Relaxed structures: Sc3PtGa5

In Sc3PtGa5, every Pt atom was replaced by Cu, Pd or Ag. Each began in the structure of Sc3PtGa5, and the atoms and the lattice relaxed within its symmetry.

Sc3PtGa5 (P-62m), relaxed in LDA (GPAW):
{"group": "P-62m", "cell": {"a": 6.564, "c": 4.014}, "sites": [["Ga", "2d", "1/3", "2/3", 0.5], ["Ga", "3g", 0, 0.7524, 0.5], ["Pt", "1a", 0, 0, 0], ["Sc", "3f", 0, 0.4202, 0]]}

Sc3PtGa5 (P-62m), relaxed in MS-B86bl (VASP):
{"group": "P-62m", "cell": {"a": 6.673, "c": 4.094}, "sites": [["Ga", "2d", "1/3", "2/3", 0.5], ["Ga", "3g", 0, 0.7571, 0.5], ["Pt", "1a", 0, 0, 0], ["Sc", "3f", 0, 0.4213, 0]]}

Sc3PtGa5 (P-62m), relaxed in r2SCAN+D3(BJ) (our DFT code):
{"group": "P-62m", "cell": {"a": 6.605, "c": 4.073}, "sites": [["Ga", "2d", "1/3", "2/3", 0.5], ["Ga", "3g", 0, 0.7528, 0.5], ["Pt", "1a", 0, 0, 0], ["Sc", "3f", 0, 0.4214, 0]]}

Sc3PtGa5 (P-62m), relaxed in HSE06 (our DFT code):
{"group": "P-62m", "cell": {"a": 6.656, "c": 4.107}, "sites": [["Ga", "2d", "1/3", "2/3", 0.5], ["Ga", "3g", 0, 0.7544, 0.5], ["Pt", "1a", 0, 0, 0], ["Sc", "3f", 0, 0.4215, 0]]}

Sc3PtGa5 (P-62m), relaxed in HISS+SOC (our DFT code):
{"group": "P-62m", "cell": {"a": 6.623, "c": 4.092}, "sites": [["Ga", "2d", "1/3", "2/3", 0.5], ["Ga", "3g", 0, 0.7548, 0.5], ["Pt", "1a", 0, 0, 0], ["Sc", "3f", 0, 0.4223, 0]]}

Sc3CuGa5 (P-62m), relaxed in PBEsol (our DFT code):
{"group": "P-62m", "cell": {"a": 6.591, "c": 3.982}, "sites": [["Cu", "1a", 0, 0, 0], ["Ga", "2d", "1/3", "2/3", 0.5], ["Ga", "3g", 0, 0.7572, 0.5], ["Sc", "3f", 0, 0.4137, 0]]}

Sc3CuGa5 (P-62m), relaxed in LDA (GPAW):
{"group": "P-62m", "cell": {"a": 6.54, "c": 3.933}, "sites": [["Cu", "1a", 0, 0, 0], ["Ga", "2d", "1/3", "2/3", 0.5], ["Ga", "3g", 0, 0.7569, 0.5], ["Sc", "3f", 0, 0.4127, 0]]}

Sc3CuGa5 (P-62m), relaxed in r2SCAN+D3(BJ) (our DFT code):
{"group": "P-62m", "cell": {"a": 6.576, "c": 4.001}, "sites": [["Cu", "1a", 0, 0, 0], ["Ga", "2d", "1/3", "2/3", 0.5], ["Ga", "3g", 0, 0.7573, 0.5], ["Sc", "3f", 0, 0.4148, 0]]}

Sc3CuGa5 (P-62m), relaxed in HSE06 (our DFT code):
{"group": "P-62m", "cell": {"a": 6.639, "c": 4.056}, "sites": [["Cu", "1a", 0, 0, 0], ["Ga", "2d", "1/3", "2/3", 0.5], ["Ga", "3g", 0, 0.7573, 0.5], ["Sc", "3f", 0, 0.4169, 0]]}

Sc3CuGa5 (P-62m), relaxed in HISS+SOC (our DFT code):
{"group": "P-62m", "cell": {"a": 6.601, "c": 4.051}, "sites": [["Cu", "1a", 0, 0, 0], ["Ga", "2d", "1/3", "2/3", 0.5], ["Ga", "3g", 0, 0.7574, 0.5], ["Sc", "3f", 0, 0.4179, 0]]}

Sc3PdGa5 (P-62m), relaxed in LDA (GPAW):
{"group": "P-62m", "cell": {"a": 6.54, "c": 4.021}, "sites": [["Ga", "2d", "1/3", "2/3", 0.5], ["Ga", "3g", 0, 0.7543, 0.5], ["Pd", "1a", 0, 0, 0], ["Sc", "3f", 0, 0.4227, 0]]}

Sc3PdGa5 (P-62m), relaxed in MS-B86bl (VASP):
{"group": "P-62m", "cell": {"a": 6.655, "c": 4.116}, "sites": [["Ga", "2d", "1/3", "2/3", 0.5], ["Ga", "3g", 0, 0.7572, 0.5], ["Pd", "1a", 0, 0, 0], ["Sc", "3f", 0, 0.4235, 0]]}

Sc3PdGa5 (P-62m), relaxed in r2SCAN+D3(BJ) (our DFT code):
{"group": "P-62m", "cell": {"a": 6.581, "c": 4.091}, "sites": [["Ga", "2d", "1/3", "2/3", 0.5], ["Ga", "3g", 0, 0.7542, 0.5], ["Pd", "1a", 0, 0, 0], ["Sc", "3f", 0, 0.4243, 0]]}

Sc3PdGa5 (P-62m), relaxed in HISS+SOC (our DFT code):
{"group": "P-62m", "cell": {"a": 6.602, "c": 4.119}, "sites": [["Ga", "2d", "1/3", "2/3", 0.5], ["Ga", "3g", 0, 0.7554, 0.5], ["Pd", "1a", 0, 0, 0], ["Sc", "3f", 0, 0.426, 0]]}

Sc3AgGa5 (P-62m), relaxed in r2SCAN (our DFT code):
{"group": "P-62m", "cell": {"a": 6.675, "c": 4.151}, "sites": [["Ag", "1a", 0, 0, 0], ["Ga", "2d", "1/3", "2/3", 0.5], ["Ga", "3g", 0, 0.7479, 0.5], ["Sc", "3f", 0, 0.4287, 0]]}

Sc3AgGa5 (P-62m), relaxed in PBEsol (our DFT code):
{"group": "P-62m", "cell": {"a": 6.636, "c": 4.11}, "sites": [["Ag", "1a", 0, 0, 0], ["Ga", "2d", "1/3", "2/3", 0.5], ["Ga", "3g", 0, 0.7483, 0.5], ["Sc", "3f", 0, 0.4285, 0]]}

Sc3AgGa5 (P-62m), relaxed in LDA (GPAW):
{"group": "P-62m", "cell": {"a": 6.582, "c": 4.054}, "sites": [["Ag", "1a", 0, 0, 0], ["Ga", "2d", "1/3", "2/3", 0.5], ["Ga", "3g", 0, 0.7487, 0.5], ["Sc", "3f", 0, 0.4279, 0]]}

Sc3AgGa5 (P-62m), relaxed in r2SCAN+D3(BJ) (our DFT code):
{"group": "P-62m", "cell": {"a": 6.628, "c": 4.129}, "sites": [["Ag", "1a", 0, 0, 0], ["Ga", "2d", "1/3", "2/3", 0.5], ["Ga", "3g", 0, 0.748, 0.5], ["Sc", "3f", 0, 0.4291, 0]]}

Sc3AgGa5 (P-62m), relaxed in HSE06 (our DFT code):
{"group": "P-62m", "cell": {"a": 6.689, "c": 4.172}, "sites": [["Ag", "1a", 0, 0, 0], ["Ga", "2d", "1/3", "2/3", 0.5], ["Ga", "3g", 0, 0.7487, 0.5], ["Sc", "3f", 0, 0.4302, 0]]}

Sc3AgGa5 (P-62m), relaxed in HISS+SOC (our DFT code):
{"group": "P-62m", "cell": {"a": 6.652, "c": 4.168}, "sites": [["Ag", "1a", 0, 0, 0], ["Ga", "2d", "1/3", "2/3", 0.5], ["Ga", "3g", 0, 0.7486, 0.5], ["Sc", "3f", 0, 0.431, 0]]}
